Relaxed surfaces of TlGaSi3As4 (C2/m)

Miller indices refer to the conventional cell with roughly a = 12.9 Å, b = 7.5 Å, c = 9.5 Å, beta = 103.1°. A slab's termination, or an adsorbate's site, needn't be the most stable one. Unless it was free, the lattice is the bulk crystal's, which may come from another functional.

A (010) slab (24 As, 6 Ga, 18 Si and 6 Tl atoms), relaxed in r2SCAN+rVV10:
54
Lattice="9.7167 0 0 2.9588 12.6131 0 0 0 25.6238" pbc="T T F"
As 8.345 2.618 7.022
As 4.33 9.995 7.022
Si 8.71 0.554 7.923
Si 3.966 12.059 7.923
Si 9.358 3.53 8.922
Tl 6.2 4.274 8.904
As 8.968 5.847 8.888
As 3.708 6.767 8.888
Tl 6.475 8.339 8.904
Si 3.318 9.083 8.922
As 2.71 0.47 9.115
As 9.965 12.143 9.115
Ga 1.791 2.701 9.413
Ga 10.884 9.912 9.413
Si 8.55 0.279 10.849
Si 4.126 12.334 10.849
As 8.238 2.623 10.875
As 3.298 3.781 10.933
Si 2.661 6.091 10.883
Si 10.015 6.522 10.883
As 9.378 8.832 10.933
As 4.437 9.99 10.875
As 2.388 0.478 12.812
Si 2.09 2.888 12.812
Ga 9.501 3.426 12.812
Tl 5.996 4.144 12.812
As 8.866 5.778 12.812
As 3.809 6.835 12.812
Tl 6.679 8.469 12.812
Ga 3.174 9.187 12.812
Si 10.585 9.725 12.812
As 10.287 12.135 12.812
As 8.238 2.623 14.749
As 3.298 3.781 14.691
Si 2.661 6.091 14.74
Si 10.015 6.522 14.74
As 9.378 8.832 14.691
As 4.437 9.99 14.749
Si 8.55 0.279 14.774
Si 4.126 12.334 14.774
Ga 1.791 2.701 16.211
Ga 10.884 9.912 16.211
As 2.71 0.47 16.509
As 9.965 12.143 16.509
Si 9.358 3.53 16.702
Tl 6.2 4.274 16.719
As 8.968 5.847 16.736
As 3.708 6.767 16.736
Tl 6.475 8.339 16.719
Si 3.318 9.083 16.702
Si 8.71 0.554 17.701
Si 3.966 12.059 17.701
As 8.345 2.618 18.601
As 4.33 9.995 18.601

A (010) slab (24 As, 6 Ga, 18 Si and 6 Tl atoms), relaxed in r2SCAN+rVV10 with the first 18 atoms held:
54
Lattice="9.7167 0 0 2.9588 12.6131 0 0 0 23.7427" pbc="T T F"
Si 8.569 0.277 10.931
As 3.164 3.722 10.934
As 9.512 8.892 10.934
Si 4.106 12.336 10.931
As 8.032 2.585 10.959
Si 2.627 6.029 10.962
Si 10.049 6.584 10.962
As 4.643 10.028 10.959
As 2.317 0.546 12.812
Tl 5.339 2.049 12.812
Ga 1.808 2.933 12.812
Si 9.228 3.45 12.812
As 8.714 5.807 12.812
As 3.961 6.806 12.812
Si 3.447 9.163 12.812
Ga 10.867 9.68 12.812
Tl 7.336 10.564 12.812
As 10.358 12.067 12.812
As 8.154 2.486 6.991
As 2.869 3.49 6.97
As 9.807 9.123 6.97
As 4.522 10.127 6.991
Si 2.403 5.635 7.458
Si 10.273 6.978 7.458
Si 8.645 0.509 7.88
Si 4.03 12.104 7.88
Tl 5.73 3.867 8.549
Tl 6.945 8.746 8.549
Ga 9.414 3.245 8.985
As 9.033 5.723 8.995
As 3.643 6.89 8.995
Ga 3.262 9.368 8.985
Si 2.022 2.824 9.078
Si 10.654 9.789 9.078
As 2.685 0.523 9.208
As 9.99 12.091 9.208
Si 8.557 0.243 14.729
As 7.993 2.57 14.677
As 3.349 3.853 14.658
Si 2.661 6.13 14.727
Si 10.014 6.483 14.727
As 9.326 8.76 14.658
As 4.683 10.043 14.677
Si 4.119 12.37 14.729
Si 1.982 2.587 15.991
Si 10.694 10.026 15.991
Ga 9.586 3.683 16.138
Ga 3.09 8.93 16.138
As 2.71 0.492 16.332
As 9.965 12.121 16.332
Tl 6.089 4.445 16.579
Tl 6.586 8.168 16.579
As 8.974 5.883 16.751
As 3.702 6.73 16.751

A (010) slab (40 As, 10 Ga, 30 Si and 10 Tl atoms), relaxed in r2SCAN+rVV10 with the first 26 atoms held:
90
Lattice="9.7167 0 0 2.9588 12.6131 0 0 0 33.0854" pbc="T T F"
Si 8.569 0.277 14.662
As 8.032 2.585 14.69
As 3.164 3.722 14.665
Si 2.627 6.029 14.693
Si 10.049 6.584 14.693
As 9.512 8.892 14.665
As 4.643 10.028 14.69
Si 4.106 12.336 14.662
As 2.317 0.546 16.543
Tl 5.339 2.049 16.543
Ga 1.808 2.933 16.543
Si 9.228 3.45 16.543
As 8.714 5.807 16.543
As 3.961 6.806 16.543
Si 3.447 9.163 16.543
Ga 10.867 9.68 16.543
Tl 7.336 10.564 16.543
As 10.358 12.067 16.543
Si 8.569 0.277 18.424
As 8.032 2.585 18.396
As 3.164 3.722 18.421
Si 2.627 6.029 18.392
Si 10.049 6.584 18.392
As 9.512 8.892 18.421
As 4.643 10.028 18.396
Si 4.106 12.336 18.424
As 8.32 2.617 7.006
As 4.355 9.996 7.006
Si 8.712 0.553 7.905
Si 3.963 12.06 7.905
Si 9.322 3.529 8.912
Tl 6.167 4.255 8.894
As 8.943 5.852 8.909
As 3.732 6.761 8.909
Tl 6.508 8.359 8.894
Si 3.354 9.084 8.912
As 2.7 0.493 9.098
As 9.975 12.12 9.098
Ga 1.758 2.71 9.391
Ga 10.918 9.903 9.391
Si 8.536 0.273 10.838
As 8.182 2.615 10.848
As 4.494 9.998 10.848
Si 4.14 12.34 10.838
Si 2.654 6.086 10.885
Si 10.022 6.527 10.885
As 3.232 3.769 10.951
As 9.443 8.844 10.951
As 2.436 0.493 12.793
Si 1.989 2.865 12.801
Ga 9.402 3.397 12.811
Tl 5.892 4.213 12.779
As 8.87 5.777 12.814
As 3.806 6.836 12.814
Tl 6.783 8.4 12.779
Ga 3.273 9.216 12.811
Si 10.687 9.749 12.801
As 10.239 12.12 12.793
As 2.436 0.493 20.292
Si 1.989 2.865 20.284
Ga 9.402 3.397 20.275
Tl 5.892 4.213 20.307
As 8.87 5.777 20.271
As 3.806 6.836 20.271
Tl 6.783 8.4 20.307
Ga 3.273 9.216 20.275
Si 10.687 9.749 20.284
As 10.239 12.12 20.292
As 3.232 3.769 22.134
As 9.443 8.844 22.134
Si 8.536 0.273 22.247
As 8.182 2.615 22.237
Si 2.654 6.086 22.201
Si 10.022 6.527 22.201
As 4.494 9.998 22.237
Si 4.14 12.34 22.247
Ga 1.758 2.71 23.694
Ga 10.918 9.903 23.694
As 2.7 0.493 23.987
As 9.975 12.12 23.987
Si 9.322 3.529 24.174
Tl 6.167 4.255 24.191
As 8.943 5.852 24.177
As 3.732 6.761 24.177
Tl 6.508 8.359 24.191
Si 3.354 9.084 24.174
Si 8.712 0.553 25.181
Si 3.963 12.06 25.181
As 8.32 2.617 26.079
As 4.355 9.996 26.079
